Relaxed structures: La2VIr4Si3

In La2VIr4Si3, one Si atom in 9 (5-fold site) was replaced by Ga or Ge. All runs used one cell of 30 atoms, in which the atoms and the lattice relaxed.

La2VIr4Si3 (P-4m2), spin-polarized, relaxed in r2SCAN:
{"group": "P-4m2", "cell": {"a": 4.167, "c": 10.216}, "sites": [["Ir", "1c", 0.5, 0.5, 0.5], ["Ir", "1d", 0, 0, 0.5], ["Ir", "2g", 0, 0.5, 0.1324], ["La", "2g", 0, 0.5, 0.7516], ["Si", "1b", 0.5, 0.5, 0], ["Si", "2g", 0, 0.5, 0.3757], ["V", "1a", 0, 0, 0]]}

La2VIr4Si3 (started in P-4m2), spin-polarized, relaxed in HISS (doubtful):
{"group": "C222", "cell": {"a": 5.877, "b": 5.878, "c": 10.161}, "sites": [["Ir", "2c", 0, 0.5, 0.5], ["Ir", "2d", 0, 0, 0.5], ["Ir", "4k", 0.25, 0.25, 0.1341], ["La", "4k", 0.25, 0.25, 0.749], ["Si", "2b", 0, 0.5, 0], ["Si", "4k", 0.25, 0.25, 0.3761], ["V", "2a", 0, 0, 0]]}

La2VIr4Si3 (P-4m2), spin-polarized, relaxed in HSE06 (doubtful):
{"group": "P-4m2", "cell": {"a": 4.159, "c": 10.178}, "sites": [["Ir", "1c", 0.5, 0.5, 0.5], ["Ir", "1d", 0, 0, 0.5], ["Ir", "2g", 0, 0.5, 0.133], ["La", "2g", 0, 0.5, 0.7502], ["Si", "1b", 0.5, 0.5, 0], ["Si", "2g", 0, 0.5, 0.3755], ["V", "1a", 0, 0, 0]]}

Ga substituting for Si (5-fold site) in La2VIr4Si3 (P-4m2), 1 in 9, spin-polarized, relaxed in r2SCAN:
30
Lattice="4.1825 4.1818 0 -8.369 4.1857 0 0 0 10.2117" pbc="T T T"
Si -2.116 2.094 0.02
V -0.004 4.198 0.023
Si -6.254 6.275 0.02
V -4.184 8.352 0.023
Ir -6.268 4.173 1.35
Ir -2.102 4.195 1.35
Ir 2.091 4.182 1.363
La -4.187 2.098 2.541
La -4.183 6.271 2.541
La -0.001 2.092 2.551
Si -6.275 4.185 3.839
Si -2.095 4.184 3.839
Si 2.091 4.182 3.851
Ir -2.128 2.099 5.065
Ir -4.185 4.184 5.097
Ir -0.008 4.222 5.063
Ir -6.242 6.27 5.065
Ir -2.094 6.275 5.097
Ir -4.18 8.328 5.063
Si -4.185 2.097 6.354
Ga -0.001 2.092 6.425
Si -4.186 6.271 6.354
La -6.282 4.182 7.665
La -2.088 4.187 7.665
La 2.091 4.182 7.67
Ir -4.179 2.091 8.843
Ir -4.191 6.278 8.843
Ir -0.001 2.092 8.989
V -4.185 4.184 10.194
Si -2.094 6.275 10.198

Ga substituting for Si (5-fold site) in La2VIr4Si3 (P-4m2), 1 in 9, spin-polarized, relaxed in PBEsol (doubtful: it relaxed to a cell whose proportions differ from the given one's by over 8%):
30
Lattice="4.1519 4.1483 0 -8.3103 4.1549 0 0 0 10.132" pbc="T T T"
Si -2.105 2.076 0.019
V -0.009 4.16 0.026
Si -6.207 6.229 0.019
V -4.151 8.294 0.026
Ir -6.221 4.142 1.333
Ir 2.075 4.149 1.347
Ir -2.091 4.163 1.333
La -4.157 2.08 2.514
La -0.001 2.075 2.527
La -4.155 6.226 2.514
Si 2.075 4.149 3.804
Si -6.232 4.153 3.794
Si -2.081 4.152 3.794
Ir -2.11 2.082 5.027
Ir -0.008 4.187 5.024
Ir -6.202 6.224 5.027
Ir -4.152 8.267 5.024
Ir -4.156 4.153 5.055
Ir -2.08 6.227 5.056
Si -4.155 2.082 6.32
Si -4.157 6.224 6.32
Ga -0.001 2.075 6.393
La 2.075 4.149 7.623
La -6.239 4.153 7.609
La -2.074 4.152 7.609
Ir -4.153 2.076 8.781
Ir -4.159 6.229 8.781
Ir -0.001 2.075 8.925
V -4.156 4.153 10.109
Si -2.08 6.227 10.117

Ga substituting for Si (5-fold site) in La2VIr4Si3 (P-4m2), 1 in 9, spin-polarized, relaxed in HISS (doubtful):
30
Lattice="4.1712 4.1755 0 -8.3425 4.1757 0 0 0 10.1587" pbc="T T T"
Si -2.109 2.093 0.03
V 0.001 4.199 0.018
Si -6.234 6.258 0.03
V -4.172 8.328 0.018
Ir -6.252 4.155 1.363
Ir -2.091 4.196 1.363
Ir 2.086 4.176 1.376
La -4.171 2.097 2.554
La 0 2.088 2.56
La -4.172 6.255 2.554
Si -6.256 4.176 3.825
Si -2.086 4.175 3.825
Si 2.086 4.176 3.835
Ir -2.123 2.094 5.038
Ir -0.007 4.216 5.036
Ir -6.219 6.257 5.038
Ir -4.165 8.31 5.036
Ir -4.171 4.176 5.069
Ir -2.086 6.263 5.067
Si -4.17 2.093 6.314
Si -4.172 6.258 6.314
Ga 0 2.088 6.386
La -6.262 4.164 7.6
La -2.08 4.187 7.6
La 2.086 4.176 7.603
Ir -4.155 2.089 8.775
Ir -4.188 6.262 8.775
Ir 0 2.088 8.937
V -4.171 4.176 10.146
Si -2.086 6.263 10.136

Ga substituting for Si (5-fold site) in La2VIr4Si3 (P-4m2), 1 in 9, spin-polarized, relaxed in HSE06 (doubtful):
30
Lattice="4.1748 4.1765 0 -8.3523 4.1792 0 0 0 10.1776" pbc="T T T"
Si -2.113 2.094 0.027
V 0 4.199 0.02
Si -6.24 6.263 0.027
V -4.178 8.334 0.02
Ir -6.258 4.161 1.353
Ir -2.095 4.195 1.353
Ir 2.087 4.177 1.367
La -4.178 2.098 2.55
La -4.175 6.258 2.55
La 0 2.089 2.556
Si -6.263 4.179 3.825
Si -2.09 4.178 3.825
Si 2.087 4.177 3.836
Ir -2.126 2.096 5.046
Ir -0.008 4.218 5.044
Ir -6.227 6.261 5.046
Ir -4.17 8.315 5.044
Ir -4.177 4.178 5.079
Ir -2.089 6.267 5.078
Si -4.176 2.095 6.334
Si -4.178 6.262 6.334
Ga 0 2.089 6.405
La -6.269 4.169 7.624
La -2.084 4.188 7.624
La 2.087 4.177 7.627
Ir -4.163 2.09 8.804
Ir -4.19 6.267 8.804
Ir 0 2.089 8.961
V -4.177 4.178 10.165
Si -2.089 6.267 10.157

Ge substituting for Si (5-fold site) in La2VIr4Si3 (P-4m2), 1 in 9, spin-polarized, relaxed in r2SCAN:
30
Lattice="4.1745 4.1715 0 -8.3507 4.1731 0 0 0 10.243" pbc="T T T"
Si -2.104 2.09 0.012
V -0.006 4.187 0.017
Si -6.247 6.256 0.012
V -4.171 8.33 0.017
Ir -6.254 4.164 1.356
Ir -2.097 4.181 1.356
Ir 2.087 4.172 1.357
La -4.176 2.089 2.543
La 0 2.086 2.535
La -4.175 6.256 2.543
Si -6.263 4.173 3.845
Si -2.088 4.172 3.845
Si 2.087 4.172 3.841
Ir -2.11 2.088 5.094
Ir -4.176 4.173 5.115
Ir -0.002 4.197 5.093
Ir -6.241 6.257 5.094
Ir -2.088 6.258 5.115
Ir -4.174 8.32 5.093
Si -4.174 2.087 6.384
Ge 0 2.086 6.448
Si -4.177 6.258 6.384
La -6.26 4.166 7.697
La -2.091 4.179 7.697
La 2.087 4.172 7.71
Ir -4.175 6.26 8.877
Ir -0.002 6.257 8.877
Ir 0 2.086 8.978
V -4.176 4.173 10.232
Si -2.088 6.258 10.237

Ge substituting for Si (5-fold site) in La2VIr4Si3 (P-4m2), 1 in 9, spin-polarized, relaxed in PBEsol (doubtful: it relaxed to a cell whose proportions differ from the given one's by over 8%):
30
Lattice="4.1458 4.1432 0 -8.2955 4.1471 0 0 0 10.1481" pbc="T T T"
Si -2.093 2.076 0.012
V -0.008 4.157 0.018
Si -6.204 6.216 0.012
V -4.143 8.278 0.018
Ir -6.211 4.138 1.337
Ir 2.072 4.144 1.338
Ir -2.086 4.154 1.337
La -4.149 2.075 2.511
La -0.001 2.072 2.507
La -4.148 6.217 2.511
Si -6.222 4.146 3.793
Si -2.075 4.146 3.793
Si 2.072 4.144 3.791
Ir -2.096 2.075 5.047
Ir -0.003 4.168 5.045
Ir -6.201 6.217 5.047
Ir -4.148 8.267 5.045
Ir -4.148 4.146 5.067
Ir -2.076 6.217 5.068
Si -4.147 2.074 6.342
Si -4.15 6.218 6.342
Ge -0.001 2.072 6.404
La -6.22 4.14 7.63
La 2.072 4.144 7.646
La -2.077 4.152 7.63
Ir -4.149 2.074 8.802
Ir -4.147 6.217 8.802
Ir -0.001 2.072 8.903
V -4.148 4.146 10.136
Si -2.076 6.217 10.141

Ge substituting for Si (5-fold site) in La2VIr4Si3 (P-4m2), 1 in 9, spin-polarized, relaxed in HISS (doubtful):
30
Lattice="4.1655 4.1607 0 -8.3298 4.1596 0 0 0 10.1856" pbc="T T T"
Si -2.098 2.086 0.014
V -0.005 4.176 0.013
Si -6.231 6.234 0.014
V -4.159 8.304 0.013
Ir -6.239 4.146 1.367
Ir -2.09 4.174 1.367
Ir 2.083 4.161 1.36
La 0 2.08 2.542
La -4.163 2.082 2.559
La -4.167 6.238 2.559
Si -6.25 4.162 3.83
Si -2.08 4.158 3.83
Si 2.083 4.161 3.82
Ir -2.102 2.081 5.067
Ir -4.165 4.16 5.088
Ir 0 4.182 5.066
Ir -6.227 6.239 5.067
Ir -2.082 6.24 5.086
Ir -4.164 8.299 5.066
Si -4.169 6.243 6.342
Si 0.005 6.238 6.342
Ge 0 2.08 6.41
La -6.243 4.152 7.624
La -2.087 4.168 7.624
La 2.083 4.161 7.642
Ir -4.165 2.08 8.808
Ir -4.165 6.24 8.808
Ir 0 2.08 8.915
V -4.165 4.16 10.179
Si -2.082 6.24 10.177

Ge substituting for Si (5-fold site) in La2VIr4Si3 (P-4m2), 1 in 9, spin-polarized, relaxed in HSE06 (doubtful):
30
Lattice="4.1673 4.1634 0 -8.3361 4.1649 0 0 0 10.2038" pbc="T T T"
Si -2.101 2.087 0.013
V -0.006 4.179 0.015
Si -6.236 6.241 0.013
V -4.164 8.313 0.015
Ir -6.244 4.153 1.358
Ir -2.092 4.175 1.358
Ir 2.083 4.164 1.355
La 0 2.082 2.537
La -4.168 2.085 2.55
La -4.169 6.244 2.55
Si -6.253 4.165 3.829
Si -2.084 4.164 3.829
Si 2.083 4.164 3.822
Ir -2.106 2.084 5.074
Ir -4.168 4.164 5.096
Ir -0.002 4.187 5.073
Ir -6.231 6.245 5.074
Ir -2.085 6.246 5.096
Ir -4.167 8.305 5.073
Si -4.166 2.081 6.361
Ge 0 2.082 6.426
Si -4.171 6.248 6.361
La -6.248 4.157 7.651
La -2.089 4.172 7.651
La 2.083 4.164 7.665
Ir -4.168 2.082 8.836
Ir -4.168 6.247 8.836
Ir 0 2.082 8.939
V -4.168 4.164 10.197
Si -2.085 6.246 10.197
